Relaxed point defects in LuRhO3 (Pnma)

Each is one defect in a periodic cell, named by the atoms that it adds and removes. Nearby atoms may have rearranged, and its site needn't be the most stable one. Unless it was free, the lattice is the bulk crystal's, which may come from another functional.

O in place of one Lu atom (Lu15O49Rh16, charge -3), loosely relaxed in r2SCAN:
80
Lattice="0 0 10.3541 -5.6865 -7.5125 5.177 5.6865 -7.5125 5.177" pbc="T T T"
Rh -2.806 -3.725 2.598
Lu -0.391 -1.668 2.777
O 0.959 -3.371 3.371
O -1.679 -3.086 4.171
O -0.436 -5.622 4.424
Rh -0.037 -3.739 5.131
Rh -0.008 -7.485 5.159
Lu 3.366 -5.49 5.33
Lu -2.446 -5.648 5.418
O -3.763 -7.275 5.894
O 0.311 -1.898 5.926
O 1.761 -6.935 6.068
O 1.762 -4.179 6.055
O 4.438 -6.984 6.665
O -1.09 -7.003 6.841
O -1.095 -4.204 6.827
O -2.532 -9.405 7.05
O 3.202 -9.375 7.042
Lu 0.439 -5.587 7.578
Rh -2.886 -7.506 7.755
Rh 2.796 -7.502 7.751
Lu -0.505 -9.415 7.929
Lu -0.531 -1.891 7.929
O 2.474 -5.624 8.449
O -3.089 -5.641 8.45
O 1.016 -3.314 8.639
O 1.088 -10.767 8.668
O 1.056 -8.021 8.696
O -4.381 -8.192 8.958
O -1.771 -8.056 9.444
O -1.797 -3.271 9.43
O -1.815 -10.876 9.484
O -0.292 -13.134 9.592
O 3.823 -7.861 9.553
O -0.329 -5.643 9.608
Lu 2.357 -9.401 10.186
Lu -3.29 -9.493 10.289
Rh -0.028 -3.758 10.346
Rh 0.026 -11.269 10.378
Rh -5.657 -7.491 10.419
Rh -0.02 -7.509 10.366
Lu -2.409 -5.647 10.45
Lu 3.337 -5.634 10.444
O 1.89 -11.548 11.11
O 0.316 -9.373 11.096
O 0.28 -1.881 11.056
O 1.8 -4.172 11.203
O 1.702 -6.915 11.305
O -3.925 -6.971 11.357
O -1.145 -4.319 11.949
O -1.102 -6.977 12.014
O -1.059 -11.687 12.057
O 4.605 -6.982 12.081
O 3.134 -9.364 12.216
O -2.497 -9.365 12.268
O -0.172 -14.504 12.817
Lu 0.438 -5.588 12.78
Rh -2.842 -11.257 12.939
Rh 2.783 -11.297 12.916
Rh 2.81 -7.482 12.936
Rh 2.811 -3.76 12.933
Rh -2.816 -7.507 12.986
Lu -0.439 -9.546 13.123
O -3.163 -5.615 13.71
O 2.483 -5.627 13.691
O -4.588 -8.068 13.841
O 1.04 -7.996 13.828
O 1.185 -10.686 13.996
O -1.663 -8.163 14.545
O 3.909 -8.005 14.576
O -1.792 -10.879 14.667
O -0.299 -13.122 15.021
Lu -3.33 -9.41 15.381
Lu 2.371 -9.35 15.377
Rh -5.671 -7.506 15.459
Rh 0.035 -11.262 15.578
O 0.343 -9.328 16.282
O 1.8 -11.734 16.472
O -1.029 -11.64 17.306
Lu 0.5 -13.094 17.927

O in place of one Lu atom (Lu15O49Rh16, charge -5), loosely relaxed in r2SCAN:
80
Lattice="0 0 10.3541 -5.6865 -7.5125 5.177 5.6865 -7.5125 5.177" pbc="T T T"
Rh -2.814 -3.738 2.638
Rh 2.825 -3.824 2.693
Lu -0.445 -1.643 2.701
O 0.969 -3.331 3.447
O -1.656 -3.023 4.152
O -0.513 -5.63 4.481
Rh -0.048 -7.508 5.175
Rh -0.062 -3.74 5.17
Lu -2.667 -5.674 5.467
Lu 3.423 -5.479 5.501
O 0.32 -1.869 5.876
O -3.492 -7.5 6.008
O 1.756 -6.979 6.048
O 1.717 -4.201 6.13
O 4.506 -7.072 6.808
O -1.074 -6.937 6.839
O -0.996 -4.084 6.973
O 3.145 -9.386 7.061
O -2.451 -9.483 7.154
Lu 0.452 -5.624 7.594
Rh 2.788 -7.494 7.734
Rh -2.745 -7.551 7.799
Rh -2.829 -3.746 7.819
Lu -0.47 -1.934 7.894
Lu -0.467 -9.526 8.064
O -3.027 -5.659 8.45
O 2.475 -5.62 8.475
O 1.002 -7.969 8.686
O 1.171 -10.769 8.819
O -4.453 -8.132 8.785
O 1.085 -3.199 8.752
O -1.731 -8.068 9.54
O 3.87 -7.838 9.457
O -1.76 -10.901 9.59
O -0.306 -5.59 9.625
O -1.894 -3.458 9.638
Lu -3.319 -9.444 10.21
Lu 2.372 -9.287 10.21
Rh -0.011 -7.455 10.402
Rh -0.021 -3.73 10.407
Lu -2.386 -5.604 10.471
Lu 3.351 -5.585 10.476
Rh 0.196 -11.346 10.569
O 0.821 -13.242 10.813
O 0.301 -9.296 11.084
O 0.298 -1.829 11.075
O 2.069 -11.291 11.194
O -3.882 -7.048 11.25
O 1.745 -6.898 11.311
O 1.797 -4.177 11.293
O 4.536 -6.958 11.931
O -1.107 -4.284 12.021
O -1.097 -6.966 12.051
O -1.018 -11.667 12.199
O -2.53 -9.384 12.23
O 3.167 -9.335 12.227
Lu 0.422 -5.603 12.853
Rh -2.852 -11.241 12.99
Rh -2.831 -7.526 12.954
Rh 2.804 -7.502 12.969
Lu -0.445 -9.575 13.092
O -4.714 -7.904 13.742
O -3.147 -5.635 13.686
O 2.366 -5.661 13.808
O 1.032 -8.041 13.854
O 1.167 -10.713 14.01
O 3.897 -8.344 14.479
O -1.661 -8.225 14.486
O -1.811 -10.904 14.733
O -0.303 -13.123 14.885
Lu 2.307 -9.404 15.415
Rh 5.445 -7.368 15.377
Rh 0.025 -14.983 15.505
Lu -3.32 -9.411 15.479
Rh 0.016 -11.293 15.603
O 0.293 -9.363 16.356
O 1.741 -11.807 16.55
O -1.005 -11.695 17.354
Lu 0.485 -13.242 17.949
O -0.877 -13.38 19.516

O in place of one Lu atom (Lu15O49Rh16, charge -2, atomic moments summing to 0.9 μB), loosely relaxed in r2SCAN:
80
Lattice="0 0 10.3541 -5.6865 -7.5125 5.177 5.6865 -7.5125 5.177" pbc="T T T"
Rh -2.828 -3.747 2.592
Lu -0.457 -1.732 2.714
O 0.996 -3.353 3.405
O -1.681 -3.098 4.16
O -0.426 -5.634 4.448
Rh -0.028 -3.751 5.139
Rh -5.664 -7.519 5.186
Lu -2.448 -5.634 5.42
Lu 3.43 -5.635 5.44
O -3.789 -7.254 5.938
O 0.315 -1.893 5.917
O 1.769 -7.028 6.044
O 1.771 -4.237 6.041
O 4.592 -7.116 6.839
O -1.089 -7.035 6.837
O -1.092 -4.234 6.833
O -2.532 -9.418 7.034
O 3.16 -9.41 7.028
Lu 0.461 -5.631 7.568
Rh -2.883 -7.503 7.746
Rh 2.825 -7.529 7.734
Rh 2.825 -3.738 7.732
Lu -0.514 -9.381 7.945
Lu -0.515 -1.88 7.943
O -3.069 -5.634 8.448
O 2.518 -5.633 8.431
O 1.069 -10.771 8.648
O 1.034 -7.98 8.658
O 1.029 -3.293 8.651
O -4.48 -8.18 8.812
O -1.759 -10.808 9.413
O -1.797 -8.019 9.447
O -1.796 -3.247 9.447
O 3.868 -7.869 9.485
O -0.276 -13.147 9.65
O -0.335 -5.634 9.587
Lu -3.311 -9.491 10.195
Lu 2.36 -9.384 10.184
Rh -0.028 -7.497 10.345
Rh -0.026 -3.77 10.343
Rh 0.022 -11.262 10.363
Rh -5.654 -7.536 10.356
Lu -2.38 -5.632 10.49
Lu 3.309 -5.636 10.466
O 1.897 -11.527 11.116
O 0.312 -9.36 11.061
O 0.313 -1.907 11.06
O 1.751 -6.981 11.249
O 1.754 -4.282 11.245
O -3.934 -6.985 11.309
O -1.095 -11.665 12.016
O -1.116 -6.959 11.984
O 4.615 -6.993 12.02
O -1.113 -4.302 11.985
O -2.526 -9.369 12.204
O 3.152 -9.363 12.211
Lu 0.468 -5.632 12.804
Rh 2.804 -11.277 12.924
Rh -2.828 -7.519 12.946
Rh 2.828 -7.477 12.931
Rh 2.829 -3.791 12.929
Lu -0.457 -9.535 13.07
O 0.313 -13.147 13.492
O -3.146 -5.633 13.71
O 2.526 -5.634 13.73
O -4.613 -8.014 13.829
O 0.995 -7.913 13.76
O 1.206 -10.6 13.988
O -1.682 -8.168 14.515
O 3.925 -7.97 14.595
O -1.817 -10.91 14.658
O -0.161 -13.146 14.792
Lu -3.325 -9.399 15.361
Lu 2.375 -9.29 15.373
Rh 0.032 -11.245 15.531
Rh -0.029 -7.517 15.494
O 0.314 -9.376 16.272
O 1.752 -11.793 16.486
O -1.078 -11.8 17.187
Lu 0.502 -13.145 17.988

O in place of one Lu atom (Lu15O49Rh16, charge -4, atomic moments summing to 1 μB), loosely relaxed in r2SCAN:
80
Lattice="0 0 10.3541 -5.6865 -7.5125 5.177 5.6865 -7.5125 5.177" pbc="T T T"
Rh -2.82 -3.741 2.642
Rh 2.83 -3.821 2.687
Lu -0.457 -1.67 2.719
O 0.976 -3.336 3.447
O -1.664 -3.03 4.161
O -0.52 -5.629 4.484
Rh -0.051 -7.505 5.176
Rh -0.06 -3.742 5.169
Lu -2.655 -5.658 5.476
Lu 3.414 -5.491 5.519
O 0.327 -1.872 5.874
O -3.588 -7.499 5.987
O 1.755 -6.979 6.052
O 1.718 -4.203 6.126
O 4.53 -7.07 6.824
O -1.11 -6.944 6.827
O -1.01 -4.095 6.961
O -2.471 -9.473 7.14
O 3.143 -9.391 7.059
Lu 0.441 -5.631 7.586
Rh 2.795 -7.498 7.734
Rh -2.802 -7.544 7.78
Lu -0.467 -1.939 7.883
Lu -0.466 -9.515 8.03
O -3.046 -5.653 8.444
O 2.473 -5.622 8.463
O 1.01 -7.969 8.677
O 1.078 -3.215 8.747
O 1.159 -10.766 8.809
O -4.468 -8.137 8.792
O -1.73 -8.067 9.479
O 3.876 -7.841 9.457
O -1.751 -10.912 9.585
O -0.307 -5.597 9.626
O -1.89 -3.441 9.622
Lu -3.31 -9.452 10.207
Lu 2.373 -9.278 10.213
Rh -0.018 -7.463 10.388
Rh -0.026 -3.743 10.403
Lu -2.39 -5.596 10.467
Lu 3.348 -5.592 10.468
Rh 0.18 -11.336 10.551
O 0.811 -13.183 10.881
O 0.288 -9.31 11.075
O 0.278 -1.841 11.068
O 2.064 -11.271 11.184
O -3.875 -7.05 11.251
O 1.741 -6.913 11.324
O 1.8 -4.174 11.287
O 4.538 -6.961 11.943
O -1.098 -6.968 12.04
O -1.108 -4.286 12.026
O -1.024 -11.66 12.19
O -2.528 -9.38 12.229
O 3.169 -9.332 12.244
Lu 0.427 -5.606 12.862
Rh 2.846 -11.255 12.991
Rh -2.853 -11.24 12.983
Rh -2.827 -7.525 12.957
Rh 2.817 -7.497 12.983
Lu -0.449 -9.564 13.1
O -3.161 -5.637 13.703
O -4.691 -7.92 13.754
O 2.398 -5.656 13.809
O 1.035 -8.025 13.857
O 1.17 -10.7 14.012
O 3.947 -8.281 14.509
O -1.678 -8.216 14.509
O -1.804 -10.909 14.724
O -0.303 -13.125 14.895
Lu 2.321 -9.381 15.406
Rh 5.556 -7.389 15.432
Rh 0.028 -14.984 15.511
Lu -3.319 -9.447 15.46
Rh 0.022 -11.293 15.599
O 0.302 -9.36 16.339
O 1.742 -11.808 16.551
O -1.006 -11.696 17.354
Lu 0.491 -13.242 17.923
O -0.807 -13.42 19.582

O in place of one Rh atom (Lu16O49Rh15, charge -3), loosely relaxed in r2SCAN:
80
Lattice="0 0 10.3541 -5.6865 -7.5125 5.177 5.6865 -7.5125 5.177" pbc="T T T"
Lu -0.459 -1.869 2.623
O 1.107 -3.213 3.527
O -1.871 -3.388 4.398
O -0.344 -5.626 4.463
Rh 0.005 -3.744 5.175
Lu -2.388 -5.562 5.327
Lu 3.376 -5.68 5.44
O 0.335 -1.859 5.838
O -3.759 -7.117 6.039
O 1.715 -6.996 6.149
O 1.799 -4.236 6.1
O -1.074 -6.94 6.781
O 4.475 -7.122 6.878
O -1.063 -4.209 6.879
O -2.463 -9.406 7.019
O 3.114 -9.411 7.153
Lu 0.497 -5.618 7.59
Rh -2.757 -7.512 7.736
Rh -2.817 -11.288 7.783
Rh 2.812 -11.305 7.824
Rh 2.802 -7.521 7.835
Lu -0.387 -1.995 7.873
Lu -0.468 -9.5 7.961
O -3.195 -5.642 8.452
O 2.512 -5.634 8.537
O -4.604 -7.957 8.571
O 0.98 -7.989 8.631
O 1.072 -3.377 8.69
O 1.146 -10.692 8.825
O -1.698 -8.063 9.414
O 3.989 -8.081 9.389
O -1.695 -3.158 9.444
O -1.768 -10.779 9.489
O -0.389 -5.635 9.547
O -0.228 -13.046 10.034
Lu -3.312 -9.337 10.147
Lu 2.372 -9.292 10.217
Rh -5.66 -7.482 10.275
Rh 0.011 -7.464 10.319
Rh 0.037 -3.813 10.404
Rh 0.011 -11.163 10.468
Lu -2.396 -5.569 10.465
Lu 3.412 -5.558 10.522
O -3.811 -7.1 11.096
O 1.899 -7.111 11.058
O 0.396 -2.011 11.104
O 0.366 -9.273 11.171
O 1.722 -11.789 11.38
O 1.732 -4.419 11.37
O 4.545 -7.012 11.913
O -1.09 -6.806 11.884
O -2.439 -9.427 12.136
O -0.994 -11.707 12.167
O -1.018 -4.119 12.159
O 3.171 -9.383 12.256
Lu 0.475 -13.432 12.516
Rh -2.745 -7.533 12.796
Lu 0.467 -5.64 12.814
Rh 2.738 -7.485 12.884
Rh -2.819 -11.273 12.988
Rh 2.833 -11.251 12.989
Lu -0.477 -9.498 13.149
O -4.409 -8.134 13.642
O -3.212 -5.702 13.624
O 0.917 -7.843 13.691
O 2.537 -5.616 13.708
O 1.163 -10.643 13.98
O 4.959 -7.871 14.441
O -1.693 -8.06 14.489
O -0.265 -13.136 14.698
O 3.516 -7.727 14.684
O -1.851 -10.846 14.756
Lu -3.422 -9.17 15.381
Lu 2.363 -9.441 15.506
Rh -0.009 -7.511 15.499
Rh 0.03 -11.303 15.571
O 0.302 -9.388 16.276
O 1.895 -11.583 16.366
O -0.955 -11.81 17.332
Lu 0.3 -13.656 18.476

O in place of one Rh atom (Lu16O49Rh15, charge -5), loosely relaxed in r2SCAN:
80
Lattice="0 0 10.3541 -5.6865 -7.5125 5.177 5.6865 -7.5125 5.177" pbc="T T T"
Lu -0.524 -1.76 2.654
O 1.071 -3.172 3.507
O -1.76 -3.211 4.214
O -0.267 -5.613 4.479
Lu -2.345 -5.311 5.099
Rh -0.01 -7.506 5.214
Rh 0.041 -3.726 5.18
Lu 3.865 -6.236 5.306
O 0.286 -1.874 5.945
O 1.818 -4.262 6.009
O 1.802 -7.126 6.106
O -3.204 -6.704 6.317
O -1.112 -4.333 6.798
O -2.588 -9.326 7.003
O 3.074 -9.429 7.07
O -0.788 -7.252 7.114
O 4.425 -7.23 7.193
Lu 0.541 -5.569 7.543
Rh 2.865 -3.834 7.718
Rh -2.85 -11.232 7.751
Lu -0.469 -9.426 7.775
Rh -2.85 -3.783 7.761
Rh 2.692 -7.586 7.928
Rh -2.611 -7.477 7.956
Lu -0.478 -1.891 8.029
O 2.468 -5.678 8.542
O 1.112 -10.726 8.618
O -4.591 -7.913 8.599
O -3.145 -5.599 8.588
O 1.001 -3.429 8.568
O 0.955 -8.185 8.867
O -0.516 -12.731 9.208
O -1.728 -10.488 9.3
O -1.761 -3.349 9.448
O 3.798 -7.995 9.586
O -0.313 -5.744 9.563
O -1.878 -7.881 9.808
Lu -3.364 -9.393 10.202
Lu 2.268 -9.424 10.242
Rh -0.087 -11.158 10.276
Rh 5.65 -7.535 10.306
Rh 0.041 -3.883 10.341
Rh -0.027 -7.557 10.474
Lu 3.325 -5.611 10.504
Lu -2.307 -5.706 10.554
O 0.28 -14.412 10.775
O 0.186 -2.066 11.059
O 1.746 -11.631 11.183
O -3.933 -7.072 11.172
O 1.791 -7.057 11.225
O 0.31 -9.39 11.279
O 1.703 -4.42 11.366
O -1.091 -11.924 11.905
O 4.54 -7.003 11.951
O -1.058 -4.363 12.025
O -2.49 -9.48 12.174
O 3.199 -9.423 12.214
O -0.997 -7.1 12.201
Lu 0.568 -13.376 12.576
Lu 0.555 -5.698 12.816
Rh -2.854 -7.59 12.852
Rh 2.811 -7.539 12.913
Rh -2.841 -3.788 12.891
Lu -0.566 -9.386 13.259
O -3.186 -5.702 13.535
O -4.675 -7.936 13.584
O 2.554 -5.653 13.71
O 1.124 -10.72 13.851
O 1.055 -7.992 13.877
O 3.875 -8.107 14.518
O -1.777 -10.865 14.576
O -1.837 -8.012 14.603
O -0.338 -13.195 14.703
Rh -0.008 -11.334 15.432
Lu 2.38 -9.438 15.351
Lu -3.919 -8.367 15.583
O 0.319 -9.437 16.132
O 1.784 -11.802 16.402
O -1.086 -11.745 17.114
Lu 0.452 -13.222 17.862

O in place of one Rh atom (Lu16O49Rh15, charge -4, atomic moments summing to 0.9 μB), loosely relaxed in r2SCAN:
80
Lattice="0 0 10.3541 -5.6865 -7.5125 5.177 5.6865 -7.5125 5.177" pbc="T T T"
Lu -0.515 -1.803 2.689
O 1.086 -3.188 3.517
O -1.761 -3.233 4.234
O -0.253 -5.619 4.476
Lu -2.324 -5.346 5.126
Rh -0.007 -7.51 5.204
Rh 0.052 -3.736 5.189
Lu 3.73 -6.133 5.305
O 1.84 -4.281 6.01
O 0.299 -1.879 5.955
O 1.79 -7.119 6.106
O -3.358 -6.737 6.256
O -1.11 -4.334 6.801
O -2.577 -9.344 6.994
O 3.092 -9.423 7.059
O -0.833 -7.222 7.073
O 4.493 -7.205 7.214
Lu 0.533 -5.57 7.553
Rh -2.846 -11.244 7.748
Rh 2.862 -3.823 7.728
Lu -0.475 -9.408 7.795
Rh -2.849 -3.778 7.758
Rh 2.722 -7.583 7.898
Rh -2.658 -7.478 7.909
Lu -0.483 -1.845 8.046
O 2.482 -5.679 8.53
O 1.109 -10.716 8.626
O -4.595 -7.931 8.602
O -3.154 -5.606 8.565
O 1.005 -3.399 8.576
O 0.993 -8.151 8.817
O -0.409 -12.808 9.301
O -1.72 -10.527 9.304
O -1.757 -3.328 9.439
O 3.82 -8.012 9.559
O -0.316 -5.725 9.557
O -1.865 -7.892 9.728
Lu -3.351 -9.394 10.196
Lu 2.28 -9.417 10.243
Rh -0.065 -11.161 10.284
Rh 5.658 -7.542 10.313
Rh 0.038 -3.871 10.345
Rh -0.018 -7.547 10.433
Lu -2.305 -5.698 10.545
Lu 3.326 -5.608 10.503
O 0.087 -14.49 10.779
O 0.195 -2.056 11.078
O 1.747 -11.65 11.188
O 0.307 -9.376 11.248
O -3.926 -7.069 11.183
O 1.795 -7.061 11.205
O 1.703 -4.419 11.363
O -1.086 -11.908 11.921
O 4.553 -7.015 11.964
O -1.057 -4.343 12.032
O -1.013 -7.077 12.139
O -2.496 -9.469 12.179
O 3.198 -9.42 12.219
Lu 0.538 -13.331 12.62
Lu 0.547 -5.703 12.806
Rh -2.843 -7.577 12.858
Rh 2.802 -7.537 12.908
Rh -2.84 -3.782 12.898
Lu -0.558 -9.4 13.235
O -3.17 -5.689 13.548
O -4.649 -7.91 13.652
O 2.563 -5.648 13.708
O 1.109 -10.742 13.844
O 1.038 -7.983 13.856
O 3.841 -8.061 14.537
O -1.79 -10.854 14.601
O -1.813 -8.014 14.598
O -0.327 -13.19 14.719
Lu 2.377 -9.434 15.346
Rh -0.011 -11.324 15.452
Lu -3.822 -8.512 15.581
O 0.317 -9.433 16.149
O 1.787 -11.797 16.405
O -1.075 -11.752 17.142
Lu 0.468 -13.221 17.866

Lu in place of one O atom (Lu17O47Rh16, charge +1), loosely relaxed in r2SCAN:
80
Lattice="0 0 10.3541 -5.6865 -7.5125 5.177 5.6865 -7.5125 5.177" pbc="T T T"
Lu -0.492 -2.011 2.719
O 1.171 -3.189 3.45
O -0.333 -5.518 4.386
O -1.741 -3.313 4.358
Rh -0.009 -0.035 5
Rh 0.036 -7.378 5.122
Rh 0.103 -3.69 5.135
Lu 3.318 -5.496 5.304
Lu -2.293 -5.454 5.376
O 0.455 -1.81 5.825
O -3.813 -7.106 5.935
O 1.945 -3.986 5.956
O 1.76 -6.827 6.056
O 4.465 -6.991 6.605
O -1.09 -6.904 6.8
O -0.951 -4.088 6.816
O -2.428 -9.425 6.979
O 3.137 -9.403 7.077
Lu 0.48 -5.549 7.554
Rh -2.835 -7.546 7.689
Rh 2.846 -7.489 7.688
Lu -0.462 -1.962 7.747
Rh 2.786 -11.26 7.889
Lu -0.419 -9.214 8.001
O 2.518 -5.576 8.312
O -4.695 -7.953 8.438
O -3.215 -5.726 8.466
O 1.096 -7.841 8.637
O 1.045 -3.264 8.678
O 1.166 -10.56 8.852
O -1.649 -10.702 9.32
O 3.97 -8.13 9.289
O -1.758 -7.891 9.471
O -0.16 -5.657 9.607
O -0.302 -13.126 9.724
O -2.107 -3.636 9.752
Lu -3.23 -9.413 10.133
Lu 2.448 -9.356 10.276
Lu 3.275 -5.64 10.315
Rh 0.008 -0.065 10.264
Rh 0.039 -11.198 10.387
Rh 0.116 -7.532 10.369
Rh -0.042 -3.779 10.374
Lu -2.001 -5.83 10.625
O 0.285 -1.905 11.043
O 0.371 -9.368 11.132
O 1.91 -7.154 11.187
O -3.958 -6.781 11.162
O 1.747 -11.724 11.316
O 1.69 -4.375 11.305
O 4.705 -7.338 11.991
O -0.971 -11.619 12.139
O -0.922 -7.104 12.111
O -1.073 -4.292 12.109
O -2.432 -9.319 12.19
O 3.086 -9.458 12.333
Lu 0.458 -13.348 12.384
Lu 0.558 -5.651 12.818
Rh -2.831 -11.182 12.925
Rh 2.884 -7.568 12.925
Rh -2.783 -7.473 12.924
Rh 2.874 -3.824 12.894
Rh 2.625 -11.27 13.098
Lu -0.432 -9.504 13.156
O 2.567 -5.675 13.671
O -3.209 -5.635 13.747
O -4.577 -8.018 13.759
O 1.155 -8.099 13.899
O -0.505 -13.344 14.38
O 4.026 -8.184 14.507
O -1.671 -8.115 14.507
O -2.004 -10.934 14.779
Lu 1.163 -12.372 15.061
Lu -3.351 -9.335 15.341
Lu 2.439 -9.323 15.407
Rh -0.413 -10.777 16.096
O 0.479 -9.06 16.309
O 1.32 -11.614 16.96
O -1.289 -12.248 17.118
Lu 0.385 -13.377 18.076

Lu in place of one O atom (Lu17O47Rh16, charge +3), loosely relaxed in r2SCAN:
80
Lattice="0 0 10.3541 -5.6865 -7.5125 5.177 5.6865 -7.5125 5.177" pbc="T T T"
Rh -2.823 -3.755 2.645
Lu -0.465 -1.857 2.765
O 1.161 -3.131 3.578
O -1.761 -3.227 4.283
O -0.302 -5.626 4.514
Rh 0.009 -3.712 5.184
Lu -2.335 -5.577 5.412
Lu 3.24 -5.59 5.38
O -3.851 -7.168 5.894
O 0.304 -1.842 5.892
O 1.76 -7.035 6.09
O 1.738 -4.209 6.112
O 4.477 -7.054 6.721
O -1.037 -7.07 6.83
O -1.065 -4.142 6.861
O -2.494 -9.435 7.008
O 3.164 -9.399 7.111
Rh -2.816 -7.579 7.646
Lu 0.458 -5.608 7.597
Rh -2.812 -11.232 7.778
Rh 2.803 -7.514 7.774
O -3.2 -5.623 7.805
Lu -0.448 -9.368 7.852
Lu -0.493 -1.985 7.896
O 2.5 -5.624 8.452
O 1.026 -10.84 8.578
O -4.692 -7.768 8.58
O 1.06 -8.017 8.717
O 1.057 -3.301 8.689
O -1.75 -10.61 9.394
O 3.848 -8.005 9.451
O -1.881 -7.734 9.505
Lu -4.086 -5.731 9.645
O -1.903 -3.521 9.574
O -0.358 -13.132 9.744
O -0.263 -5.616 9.654
Lu 2.34 -9.409 10.21
Lu -3.294 -9.281 10.228
Rh -0.034 -11.159 10.3
Rh -0.022 -0.086 10.272
Rh 0.022 -7.495 10.376
Rh 5.548 -7.546 10.355
Rh 0.033 -3.739 10.382
Lu 3.284 -5.577 10.494
Lu -1.891 -5.579 11.036
O 0.295 -9.345 11.072
O 0.314 -1.885 11.072
O 1.765 -11.582 11.15
O -3.919 -7.049 11.302
O 1.755 -6.964 11.312
O 1.784 -4.201 11.285
O -1.055 -11.601 12.031
O 4.553 -6.94 11.99
Lu 0.379 -13.201 12.215
O -2.528 -9.364 12.247
O 3.129 -9.326 12.233
O -0.926 -7.09 12.212
O -0.907 -4.12 12.226
Rh -2.852 -11.247 12.942
Rh 2.713 -11.159 12.942
Rh 2.86 -7.517 12.95
Lu 0.639 -5.611 12.921
Rh -2.826 -7.51 12.998
Lu -0.491 -9.403 13.108
O -3.155 -5.632 13.721
O 2.616 -5.617 13.714
O -4.647 -8.011 13.765
O 1.178 -8.176 13.924
O 3.977 -8.169 14.525
O -0.42 -13.131 14.566
O -1.788 -10.785 14.607
O -1.715 -8.078 14.592
Rh 0.004 -11.213 15.388
Lu -3.321 -9.375 15.352
Lu 2.445 -9.419 15.444
Rh 0.029 -7.549 15.511
O 0.356 -9.42 16.199
O 1.769 -11.841 16.476
O -1.091 -11.738 17.178
Lu 0.421 -13.11 18.083

Lu in place of one O atom (Lu17O47Rh16, charge +5), loosely relaxed in r2SCAN:
80
Lattice="0 0 10.3541 -5.6865 -7.5125 5.177 5.6865 -7.5125 5.177" pbc="T T T"
Lu -0.483 -1.946 2.773
O 1.196 -3.112 3.596
O -1.833 -3.34 4.381
O -0.266 -5.635 4.451
Lu -2.385 -5.636 5.162
Lu 3.34 -5.632 5.235
Rh 0.028 -3.752 5.175
O 0.345 -1.875 5.858
O 1.834 -7.053 6.036
O 1.833 -4.213 6.037
O -4.049 -6.956 6.07
O 4.499 -6.985 6.696
O -1.107 -7.014 6.838
O -1.109 -4.256 6.838
O -2.42 -9.458 6.978
O 3.167 -9.372 7.095
Lu 0.84 -5.634 7.438
Rh -3.125 -7.712 7.628
Rh -2.805 -11.203 7.762
Rh 2.827 -11.197 7.829
Rh 2.886 -7.515 7.761
Lu -0.395 -9.295 7.872
Lu -0.396 -1.973 7.872
Lu -1.779 -5.635 8.359
O -4.825 -7.751 8.535
O 2.674 -5.634 8.497
O 1.1 -10.667 8.703
O 1.039 -7.844 8.663
O 1.037 -3.426 8.661
O -1.687 -10.563 9.342
O 3.958 -8.034 9.402
O -1.959 -7.622 9.498
O -1.958 -3.647 9.496
O -0.323 -13.147 9.58
O -0.256 -5.634 9.765
Lu 2.348 -9.299 10.151
Rh -0.021 -11.237 10.309
Lu -3.262 -9.296 10.271
Rh 5.674 -7.52 10.341
Rh -0.021 -0.032 10.308
Rh -0.008 -7.528 10.406
Rh -0.009 -3.74 10.405
Lu 3.323 -5.634 10.559
O 0.319 -9.409 11.095
Lu -2.326 -5.635 11.136
O 0.319 -1.859 11.095
O 1.637 -11.828 11.249
O -3.963 -7.051 11.331
O 1.776 -7.074 11.268
O 1.776 -4.192 11.267
O -1.186 -11.794 11.876
O 4.607 -7.037 11.998
O 3.265 -9.323 12.154
O -0.99 -7.116 12.193
O -0.99 -4.151 12.192
O -2.519 -9.409 12.271
Lu 0.248 -13.147 12.732
Rh 2.562 -11.07 12.804
Lu 0.566 -5.634 12.802
Rh -2.801 -11.266 12.939
Rh 2.881 -7.577 12.94
Rh -2.86 -7.585 13.007
Lu -0.482 -9.323 13.126
O -3.183 -5.634 13.548
O 2.594 -5.634 13.567
O 0.863 -11.029 13.713
O -4.586 -8.117 13.881
O 1.197 -8.158 13.95
O 3.999 -8.216 14.52
O -1.728 -10.748 14.579
O -1.831 -7.931 14.735
O -0.315 -13.147 14.843
Lu -3.337 -9.483 15.329
Lu 2.426 -9.486 15.448
Rh -0.012 -11.262 15.518
Rh 0.03 -7.517 15.529
O 0.347 -9.395 16.212
O 1.725 -11.73 16.507
O -1.079 -11.744 17.174
Lu 0.419 -13.146 17.929
